Relaxed surfaces of Y5MgTe4 (I4/m)

Miller indices refer to the conventional cell with roughly a = 9.8 Å, c = 6.2 Å. A slab's termination, or an adsorbate's site, needn't be the most stable one. Unless it was free, the lattice is the bulk crystal's, which may come from another functional.

A (001) slab (4 Mg, 16 Te and 20 Y atoms), relaxed in r2SCAN+rVV10 with the first 20 atoms held:
40
Lattice="9.7301 0 0 0 9.7301 0 0 0 24.5318" pbc="T T F"
Y 0 0 10.727
Te 6.789 0.953 10.727
Y 3.896 1.965 10.727
Te 0.953 2.941 10.727
Y 7.765 3.896 10.727
Mg 4.865 4.865 10.727
Y 1.965 5.834 10.727
Te 8.777 6.789 10.727
Y 5.834 7.765 10.727
Te 2.941 8.777 10.727
Mg 0 0 13.805
Y 6.83 0.969 13.805
Te 3.912 1.924 13.805
Y 0.969 2.9 13.805
Te 7.806 3.912 13.805
Y 4.865 4.865 13.805
Te 1.924 5.818 13.805
Y 8.761 6.83 13.805
Te 5.818 7.806 13.805
Y 2.9 8.761 13.805
Mg 0 0 7.323
Te 3.881 1.922 7.454
Te 7.808 3.881 7.454
Te 1.922 5.849 7.454
Te 5.849 7.808 7.454
Y 6.779 0.999 7.792
Y 0.999 2.951 7.792
Y 4.865 4.865 7.84
Y 8.732 6.779 7.792
Y 2.951 8.732 7.792
Y 0 0 16.691
Y 3.867 1.914 16.74
Y 7.816 3.867 16.74
Y 1.914 5.864 16.74
Y 5.864 7.816 16.74
Te 6.787 0.984 17.078
Te 0.984 2.943 17.078
Te 8.746 6.787 17.078
Te 2.943 8.746 17.078
Mg 4.865 4.865 17.209

A (310) slab (4 Mg, 16 Te and 20 Y atoms), relaxed in r2SCAN+rVV10 with the first 20 atoms held:
40
Lattice="6.1545 0 0 3.0773 15.3847 0 0 0 24.5828" pbc="T T F"
Y 3.077 3.079 10.733
Te 3.077 6.18 10.738
Te 6.155 9.216 10.727
Te 3.077 0.015 10.779
Te 6.155 3.051 10.768
Y 6.155 6.152 10.772
Y 3.077 9.25 10.755
Mg 3.077 12.308 10.753
Y 6.155 12.308 10.753
Y 3.077 15.365 10.751
Te 6.155 0.026 13.815
Te 3.077 3.062 13.804
Y 6.155 3.096 13.832
Y 3.077 6.154 13.83
Mg 6.155 6.154 13.83
Y 6.155 9.211 13.828
Y 3.077 12.31 13.81
Te 6.155 12.282 13.845
Y 6.155 15.382 13.849
Te 3.077 9.245 13.856
Mg 3.077 3.017 7.394
Te 6.155 12.247 7.351
Te 3.077 9.19 7.474
Te 3.077 15.378 7.503
Te 6.155 6.152 7.555
Y 6.155 3.062 7.812
Y 3.077 6.144 7.826
Y 6.155 9.211 7.832
Y 3.077 12.312 7.853
Y 6.155 15.249 7.854
Y 3.077 3.212 16.729
Y 6.155 6.15 16.729
Y 6.155 0.015 16.771
Y 3.077 9.251 16.751
Y 6.155 12.318 16.757
Te 3.077 12.309 17.028
Te 6.155 3.083 17.08
Te 6.155 9.271 17.109
Mg 3.077 0.06 17.189
Te 3.077 6.215 17.232

A (110) slab (2 Mg, 8 Te and 10 Y atoms), relaxed in r2SCAN+rVV10:
20
Lattice="6.1545 0 0 3.0773 6.8802 0 0 0 27.6874" pbc="T T F"
Te 6.155 1.495 7.439
Y 3.077 1.469 8.032
Te 3.077 4.282 8.904
Y 6.155 4.038 9.086
Y 6.155 0.121 10.328
Mg 6.155 6.757 10.473
Y 3.077 2.669 11.696
Te 6.155 2.828 11.822
Te 3.077 5.45 13.107
Y 6.155 5.527 13.261
Y 6.155 1.353 14.426
Te 3.077 1.43 14.58
Te 6.155 4.052 15.865
Y 3.077 4.211 15.991
Mg 6.155 0.123 17.215
Y 6.155 6.759 17.36
Y 6.155 2.842 18.601
Te 3.077 2.598 18.783
Y 3.077 5.411 19.655
Te 6.155 5.385 20.248

A (100) slab (3 Mg, 12 Te and 15 Y atoms), relaxed in r2SCAN+rVV10 with the first 10 atoms held:
30
Lattice="6.1545 0 0 0 9.7301 0 0 0 28.9402" pbc="T T F"
Te 3.077 3.912 12.515
Y 0 3.896 12.556
Te 0 0.953 13.532
Y 3.077 0.969 13.491
Y 0 7.765 14.487
Te 3.077 7.806 14.503
Mg 0 4.865 15.456
Y 3.077 4.865 15.456
Te 3.077 1.924 16.409
Y 0 1.965 16.425
Te 0 8.602 7.429
Y 3.077 8.564 7.993
Te 3.077 5.603 8.446
Y 0 5.91 8.862
Te 0 2.923 9.524
Y 3.077 2.85 9.742
Y 0 9.689 10.465
Mg 3.077 0 10.636
Y 3.077 6.807 11.461
Te 0 6.806 11.645
Te 0 8.748 17.332
Y 3.077 8.957 17.874
Te 3.077 5.866 18.348
Y 0 5.826 18.478
Y 3.077 2.952 19.159
Te 0 2.939 19.495
Y 0 9.673 20.183
Mg 3.077 0.373 20.84
Y 3.077 7.111 21.036
Te 0 6.817 21.428
